Relaxed point defects in SbPS4 (P-1)

Each is one defect in a periodic cell, named by the atoms that it adds and removes. Nearby atoms may have rearranged, and its site needn't be the most stable one. Unless it was free, the lattice is the bulk crystal's, which may come from another functional.

Cl in place of one S atom (ClP24S95Sb24, charge +1), loosely relaxed in r2SCAN+rVV10:
144
Lattice="12.6436 -0.1762 -0.0002 -0.5885 13.0009 0.0207 -0.0285 -0.0006 22.477" pbc="T T T"
S 8.02 9.012 0.083
S 1.695 9.095 0.081
S 4.648 10.45 0.378
S 10.969 10.366 0.386
S 10.623 7.187 1.3
S 4.302 7.273 1.296
P 9.699 9.037 1.26
P 3.377 9.122 1.254
S 7.558 12.208 1.378
S 1.238 12.295 1.379
Sb 0.303 10.043 2.013
Sb 6.621 9.957 2.013
S 11.84 1.097 2.273
S 5.517 1.184 2.275
S 7.726 5.407 2.347
S 1.406 5.495 2.341
P 7.204 0.203 2.905
P 0.883 0.291 2.905
S 9.215 9.489 3.183
S 2.896 9.576 3.177
S 11.086 4.436 3.437
S 4.765 4.522 3.44
S 8.479 1.63 3.601
S 2.158 1.718 3.601
Sb 9.718 6.583 3.577
Sb 3.397 6.67 3.574
P 0.157 5.615 3.944
Sb 10.414 -0.076 4.034
Sb 4.091 0.011 4.035
P 6.478 5.526 3.951
S 6.107 11.776 4.285
S -0.214 11.865 4.285
S 6.017 7.43 4.51
S -0.304 7.519 4.502
S 1.111 4.745 5.561
S 7.434 4.655 5.567
S 11.328 1.571 5.713
S 5.007 1.656 5.715
S 9.229 11.837 6.761
S 2.905 11.923 6.763
S 2.866 7.641 6.978
S 9.189 7.552 6.987
Sb 6.558 6.365 7.201
Sb 0.232 6.455 7.193
P 10.336 0.718 7.311
P 4.014 0.803 7.314
S 10.882 4.649 7.616
S 4.562 4.734 7.612
Sb 6.644 12.682 7.706
Sb 0.32 12.773 7.707
S 8.664 1.788 7.831
S 2.344 1.876 7.833
S 6.064 9.786 8.144
S -0.264 9.881 8.144
P 9.656 6.107 8.338
P 3.334 6.193 8.327
S 11.583 0.791 8.919
S 5.263 0.874 8.921
S 7.951 5.184 9.001
S 1.628 5.263 8.978
Sb 9.766 9.346 9.286
Sb 3.454 9.437 9.274
S 4.311 7.143 9.884
S 10.635 7.058 9.893
S 7.545 12.071 9.983
S 1.213 12.168 9.988
P 6.559 10.257 10.06
P 0.23 10.351 10.059
S 1.476 9.009 10.95
S 7.791 8.912 10.965
S 11.176 10.258 11.21
S 4.855 10.359 11.198
S 7.155 2.467 11.258
S 0.837 2.595 11.252
S 10.516 3.797 11.44
S 4.23 3.882 11.475
P 11.773 2.512 12.401
P 5.447 2.556 12.424
S 4.473 0.744 12.507
S 10.811 0.69 12.505
S 1.478 5.847 12.5
S 7.7 5.672 12.668
Sb 8.591 3.324 13.121
Sb 2.252 3.488 13.132
S 4.241 7.613 13.41
S 10.464 7.481 13.493
S 0.417 12 13.587
S 6.755 11.958 13.588
P 2.541 6.711 14.003
P 8.75 6.63 14.144
S 5.954 3.044 14.328
S 12.277 3.053 14.295
Cl 1.313 8.259 14.656
S 9.682 10.98 14.666
S 3.355 11.056 14.661
Sb 11.7 0.059 14.784
Sb 5.369 0.156 14.795
S 7.562 8.059 14.964
P 1.676 12.12 15.185
P 8 12.053 15.195
Sb 5.535 6.459 15.336
Sb 11.612 6.188 15.438
S 2.812 5.413 15.495
S 9.317 5.193 15.556
S 9.113 0.928 15.741
S 2.768 1.007 15.717
S 0.7 11.247 16.782
S 7.024 11.176 16.788
S 10.972 8.11 16.902
S 4.641 8.204 16.909
S 12.18 5.288 18.024
S 5.995 5.407 17.978
S 12.234 0.935 18.229
S 5.917 1.034 18.23
P 5.543 7.31 18.547
Sb 7.928 12.804 18.496
Sb 1.598 12.884 18.486
P 11.843 7.233 18.569
S 9.858 11.087 18.914
S 3.541 11.182 18.915
Sb 2.314 6.202 18.969
Sb 8.632 6.168 19.005
S 7.235 8.308 19.114
S 0.94 8.357 19.062
S 2.785 3.315 19.345
S 9.095 3.254 19.354
P 11.134 12.513 19.61
P 4.815 12.612 19.609
S 4.268 7.412 20.137
S 10.601 7.411 20.169
S 6.503 11.63 20.244
S 0.181 11.707 20.24
Sb 11.702 2.755 20.535
Sb 5.394 2.852 20.535
S 10.769 0.495 21.141
S 4.457 0.595 21.142
S 1.388 5.626 21.222
P 8.631 3.698 21.283
P 2.308 3.764 21.27
S 7.721 5.563 21.259
S 1.035 2.449 22.156
S 7.357 2.379 22.166
S 3.984 3.798 22.447
S 10.313 3.713 22.453

Cl in place of one S atom (ClP24S95Sb24, charge -1), relaxed in r2SCAN+rVV10:
144
Lattice="12.6436 -0.1762 -0.0002 -0.5885 13.0009 0.0207 -0.0285 -0.0006 22.477" pbc="T T T"
S 8.016 9.007 0.069
S 1.694 9.081 0.064
S 4.646 10.433 0.354
S 10.967 10.356 0.357
P 9.698 9.033 1.241
P 3.375 9.112 1.24
S 10.62 7.182 1.282
S 4.298 7.262 1.293
S 7.549 12.208 1.362
S 1.23 12.289 1.363
Sb 0.295 10.032 1.972
Sb 6.616 9.953 1.98
S 11.832 1.087 2.253
S 5.51 1.184 2.255
S 7.73 5.405 2.348
S 1.407 5.493 2.348
P 7.195 0.204 2.889
P 0.873 0.282 2.889
S 9.219 9.488 3.165
S 2.892 9.575 3.162
S 11.091 4.44 3.442
S 4.768 4.53 3.433
S 8.473 1.627 3.584
S 2.147 1.709 3.586
Sb 9.725 6.587 3.564
Sb 3.397 6.672 3.569
Sb 10.41 -0.074 4.02
Sb 4.091 0.014 4.024
P 6.482 5.53 3.951
P 0.161 5.619 3.954
S 6.1 11.782 4.275
S -0.226 11.862 4.275
S 6.022 7.434 4.504
S -0.297 7.524 4.505
S 1.112 4.745 5.57
S 7.423 4.653 5.57
S 11.315 1.574 5.694
S 5.003 1.666 5.693
S 2.924 11.932 6.747
S 9.238 11.835 6.757
S 9.172 7.531 6.965
S 2.865 7.617 6.99
Sb 0.243 6.44 7.232
Sb 6.56 6.353 7.226
P 10.339 0.717 7.304
P 4.024 0.813 7.303
S 10.883 4.641 7.615
S 4.558 4.721 7.635
Sb 6.643 12.674 7.728
Sb 0.32 12.785 7.704
S 8.667 1.781 7.832
S 2.353 1.882 7.825
S 6.119 9.776 8.145
S -0.254 9.889 8.101
P 9.655 6.103 8.328
P 3.335 6.182 8.355
S 11.594 0.818 8.902
S 5.27 0.905 8.909
S 7.953 5.18 9.005
S 1.624 5.27 9.023
Sb 9.777 9.345 9.307
Sb 3.467 9.423 9.286
S 10.652 7.048 9.87
S 4.322 7.134 9.898
P 0.254 10.34 10.018
S 7.528 12.083 10.005
S 1.234 12.161 9.963
P 6.578 10.243 10.07
S 1.493 8.982 10.892
S 7.832 8.931 10.989
S 4.876 10.303 11.214
S 11.209 10.271 11.179
S 0.794 2.606 11.269
S 7.196 2.451 11.354
S 10.5 3.844 11.533
S 4.258 3.887 11.672
P 11.759 2.504 12.413
S 4.548 0.688 12.542
S 10.782 0.676 12.523
P 5.505 2.518 12.509
S 7.583 5.626 12.677
S 1.402 5.681 12.766
Sb 2.245 3.41 13.293
Sb 8.601 3.41 13.268
S 10.147 7.706 13.351
S 0.541 12.431 13.527
S 6.815 11.847 13.588
S 3.946 7.527 13.709
Cl 0.322 9.109 14.115
P 8.61 6.644 14.164
S 6.012 2.917 14.441
S 12.203 2.955 14.356
P 2.235 6.552 14.531
S 9.756 10.942 14.698
S 3.315 11.03 14.65
Sb 5.462 0.059 14.799
Sb 11.709 0.161 14.805
Sb 11.895 6.93 14.991
S 7.359 8.037 14.958
P 8.066 11.961 15.191
P 1.73 12.22 15.171
Sb 5.421 6.323 15.289
S 9.337 5.259 15.448
S 2.995 4.883 15.561
S 9.092 0.872 15.741
S 2.951 1.03 15.844
S 0.678 11.344 16.729
S 7.062 11.133 16.806
S 10.912 8.264 16.928
S 4.518 7.95 17.021
S 12.295 5.374 17.843
S 6.101 5.263 18.075
S 12.237 0.983 18.216
S 5.933 1.079 18.23
P 11.877 7.263 18.448
Sb 1.622 12.932 18.44
Sb 7.949 12.814 18.454
P 5.521 7.135 18.628
Sb 2.235 6.161 18.831
Sb 8.658 6.158 18.913
S 9.873 11.122 18.889
S 3.562 11.226 18.861
S 0.996 8.372 18.962
S 7.193 8.229 19.107
S 9.14 3.249 19.343
S 2.846 3.307 19.307
P 11.153 12.541 19.59
P 4.834 12.638 19.595
S 10.672 7.372 20.096
S 4.253 7.185 20.214
S 6.514 11.649 20.224
S 0.185 11.716 20.198
Sb 11.737 2.794 20.474
Sb 5.405 2.884 20.504
S 10.797 0.539 21.112
S 4.487 0.617 21.137
S 1.309 5.56 21.132
P 2.315 3.762 21.221
S 7.809 5.583 21.224
P 8.676 3.713 21.27
S 1.066 2.397 22.072
S 7.39 2.405 22.152
S 10.365 3.711 22.433
S 3.977 3.828 22.419

Cl in place of one S atom (ClP24S95Sb24, atomic moments summing to 0.6 μB), relaxed in r2SCAN+rVV10:
144
Lattice="12.6436 -0.1762 -0.0002 -0.5885 13.0009 0.0207 -0.0285 -0.0006 22.477" pbc="T T T"
S 8.019 9.009 0.075
S 1.697 9.083 0.073
S 4.648 10.441 0.364
S 10.971 10.361 0.374
P 3.379 9.115 1.246
S 10.623 7.184 1.291
S 4.307 7.268 1.295
P 9.7 9.034 1.25
S 7.556 12.208 1.364
S 1.239 12.288 1.372
Sb 0.301 10.035 1.991
Sb 6.622 9.958 1.992
S 11.839 1.089 2.257
S 5.516 1.186 2.256
S 7.735 5.401 2.344
S 1.413 5.497 2.34
P 7.203 0.209 2.888
P 0.879 0.283 2.895
S 9.216 9.487 3.174
S 2.898 9.573 3.169
S 11.094 4.439 3.432
S 4.772 4.525 3.432
S 8.482 1.633 3.579
S 2.153 1.709 3.595
Sb 9.723 6.579 3.568
Sb 3.404 6.668 3.569
P 6.487 5.524 3.947
P 0.165 5.616 3.944
Sb 10.411 -0.075 4.016
Sb 4.097 0.016 4.025
S 6.11 11.785 4.274
S -0.223 11.859 4.275
S 6.028 7.428 4.502
S -0.296 7.519 4.502
S 1.115 4.747 5.563
S 7.435 4.653 5.567
S 11.319 1.565 5.698
S 5.01 1.663 5.699
S 9.226 11.83 6.749
S 2.923 11.931 6.744
S 9.183 7.542 6.977
S 2.874 7.625 6.984
Sb 0.243 6.448 7.21
Sb 6.564 6.356 7.213
P 10.333 0.71 7.301
P 4.023 0.812 7.304
S 10.886 4.649 7.613
S 4.565 4.725 7.625
Sb 6.643 12.675 7.721
Sb 0.325 12.779 7.692
S 8.665 1.78 7.827
S 2.349 1.881 7.819
S -0.267 9.887 8.111
S 6.107 9.774 8.151
P 9.659 6.107 8.336
P 3.338 6.182 8.343
S 11.587 0.787 8.904
S 5.267 0.893 8.913
S 7.955 5.182 9.004
S 1.628 5.258 8.994
Sb 9.774 9.349 9.304
Sb 3.465 9.424 9.275
S 4.32 7.134 9.893
S 10.649 7.055 9.883
P 0.249 10.337 10.028
S 1.239 12.15 9.954
S 7.534 12.079 9.998
P 6.572 10.249 10.074
S 1.487 8.978 10.902
S 7.82 8.927 10.989
S 0.787 2.534 11.217
S 4.865 10.323 11.208
S 11.208 10.269 11.194
S 7.201 2.444 11.34
S 10.501 3.805 11.472
S 4.257 3.857 11.59
P 11.746 2.481 12.386
S 4.528 0.703 12.547
S 10.764 0.668 12.529
P 5.501 2.521 12.491
S 1.474 5.665 12.555
S 7.634 5.656 12.673
Sb 2.223 3.326 13.15
Sb 8.602 3.391 13.22
S 10.217 7.703 13.405
S 4.082 7.57 13.579
S 6.795 11.878 13.605
S 0.492 12.306 13.557
P 2.46 6.479 14.166
P 8.651 6.637 14.178
S 12.256 2.994 14.29
Cl 0.522 8.902 14.34
S 6.004 2.964 14.411
S 3.321 11.04 14.676
S 9.737 10.972 14.718
Sb 5.431 0.079 14.819
Sb 11.699 0.137 14.81
S 7.418 8.034 15.013
Sb 11.795 6.829 15.115
P 8.04 12.004 15.212
P 1.701 12.192 15.197
Sb 5.49 6.367 15.357
S 2.911 5.034 15.512
S 9.368 5.257 15.477
S 9.088 0.904 15.755
S 2.891 1.027 15.822
S 7.046 11.16 16.818
S 0.671 11.325 16.768
S 4.524 8.035 16.974
S 10.865 8.247 16.978
S 12.253 5.372 17.917
S 6.06 5.325 18.002
S 12.228 0.963 18.232
S 5.93 1.065 18.235
P 11.85 7.265 18.513
Sb 7.938 12.819 18.493
Sb 1.604 12.923 18.476
P 5.515 7.201 18.594
Sb 2.224 6.179 18.893
Sb 8.663 6.188 18.948
S 9.855 11.11 18.922
S 3.549 11.216 18.883
S 0.958 8.385 19.013
S 7.189 8.27 19.095
S 2.808 3.319 19.314
S 9.125 3.27 19.328
P 11.137 12.531 19.613
P 4.824 12.631 19.604
S 4.259 7.246 20.187
S 10.636 7.385 20.152
S 6.506 11.648 20.243
S 0.176 11.717 20.228
Sb 11.717 2.786 20.489
Sb 5.398 2.875 20.515
S 10.774 0.538 21.125
S 4.469 0.619 21.134
P 2.303 3.76 21.237
S 1.327 5.585 21.175
S 7.75 5.576 21.214
P 8.654 3.717 21.256
S 1.047 2.41 22.093
S 7.376 2.396 22.134
S 10.335 3.729 22.426
S 3.972 3.813 22.425

One S vacancy (P24S95Sb24), relaxed in r2SCAN+rVV10:
143
Lattice="12.6436 -0.1762 -0.0002 24.6986 12.6486 0.0202 -0.0285 -0.0006 22.477" pbc="T T T"
S 26.999 8.721 0.059
S 20.676 8.831 0.056
S 16.595 3.541 0.173
S 29.957 10.074 0.346
S 23.637 10.166 0.35
P 28.684 8.75 1.236
P 22.36 8.844 1.235
S 23.276 6.985 1.278
S 16.967 7.072 1.288
S 32.862 11.84 1.363
S 26.538 11.922 1.352
Sb 25.604 9.671 1.976
Sb 19.279 9.763 1.976
S 11.839 1.077 2.24
S 5.521 1.162 2.247
S 20.383 5.216 2.343
S 14.075 5.287 2.337
P 7.209 0.185 2.892
P 0.886 0.272 2.877
S 28.201 9.213 3.161
S 21.877 9.299 3.162
S 11.101 4.424 3.422
S 17.424 4.338 3.465
S 14.805 1.525 3.58
S 8.485 1.619 3.584
Sb 22.379 6.392 3.556
Sb 16.055 6.477 3.561
P 12.82 5.425 3.939
Sb 10.423 -0.083 4.008
Sb 4.095 0.001 4.013
P 19.143 5.349 3.957
S 31.397 11.404 4.273
S 25.072 11.492 4.262
S 25.005 7.16 4.485
S 18.679 7.259 4.504
S 20.105 4.485 5.576
S 13.767 4.561 5.568
S 5.015 1.649 5.677
S 11.34 1.561 5.679
S 34.533 11.475 6.749
S 28.208 11.564 6.742
S 21.851 7.37 6.975
S 15.523 7.458 6.965
Sb 19.223 6.185 7.215
Sb 12.896 6.267 7.203
P 10.351 0.716 7.291
P 4.029 0.803 7.291
S 10.904 4.642 7.622
S 17.228 4.557 7.613
Sb 31.945 12.333 7.695
Sb 25.617 12.427 7.695
S 14.998 1.7 7.812
S 8.675 1.788 7.811
S 31.372 9.437 8.124
S 25.041 9.528 8.122
P 22.317 5.929 8.339
P 15.992 6.017 8.328
S 11.606 0.814 8.897
S 5.283 0.895 8.896
S 20.608 4.999 8.998
S 14.284 5.083 8.983
Sb 28.749 9.078 9.283
Sb 22.426 9.165 9.29
S 23.296 6.881 9.897
S 16.97 6.968 9.888
P 31.862 9.909 10.046
P 25.54 9.998 10.042
S 32.841 11.733 9.969
S 26.519 11.821 9.964
S 26.783 8.659 10.95
S 20.458 8.747 10.96
S 30.155 10.001 11.19
S 23.838 10.089 11.194
S 13.49 2.39 11.283
S 7.172 2.48 11.283
S 16.87 3.728 11.509
S 10.546 3.826 11.525
P 11.787 2.485 12.434
P 5.465 2.568 12.427
S 4.485 0.746 12.507
S 10.803 0.663 12.51
S 20.351 5.516 12.598
S 14.048 5.603 12.558
Sb 14.905 3.32 13.178
Sb 8.576 3.403 13.191
S 23.039 7.401 13.496
S 16.737 7.486 13.483
S 32.04 11.594 13.576
S 25.707 11.658 13.579
P 15.014 6.563 14.12
P 21.333 6.462 14.158
S 5.955 3.041 14.349
S 12.286 2.956 14.352
S 28.644 10.692 14.659
S 22.316 10.783 14.682
Sb 5.379 0.147 14.785
Sb 11.698 0.055 14.783
S 26.414 7.852 14.805
S 20.104 7.92 14.884
Sb 24.445 6.198 15.24
P 33.283 11.687 15.19
P 26.97 11.764 15.177
Sb 18.096 6.301 15.278
S 21.818 5.018 15.512
S 15.466 5.135 15.499
S 9.111 0.926 15.73
S 2.788 1.004 15.718
S 25.977 10.934 16.799
S 32.273 10.859 16.796
S 23.596 7.872 16.924
S 17.221 8.006 16.913
S 12.312 5.209 17.95
S 18.629 5.235 18.022
S 12.217 0.988 18.211
S 5.938 1.151 18.232
P 24.528 6.929 18.512
P 18.172 7.152 18.54
Sb 33.187 12.52 18.461
Sb 26.879 12.577 18.466
Sb 21.246 5.987 18.925
S 28.835 10.922 18.853
S 22.475 10.953 18.859
S 26.305 7.907 18.975
Sb 14.972 5.987 19.066
S 19.878 8.156 19.075
S 9.081 3.298 19.298
P 36.402 12.184 19.572
P 30.097 12.363 19.577
S 23.313 7.1 20.139
S 16.904 7.307 20.146
S 25.452 11.362 20.188
S 31.77 11.378 20.247
Sb 11.748 2.759 20.559
Sb 17.944 2.773 20.727
S 10.748 0.517 21.109
S 4.373 0.649 21.106
P 15.043 3.521 21.194
P 8.626 3.735 21.221
S 20.37 5.424 21.219
S 14.07 5.399 21.29
S 13.673 2.196 22.083
S 7.33 2.4 22.11
S 10.267 3.684 22.45
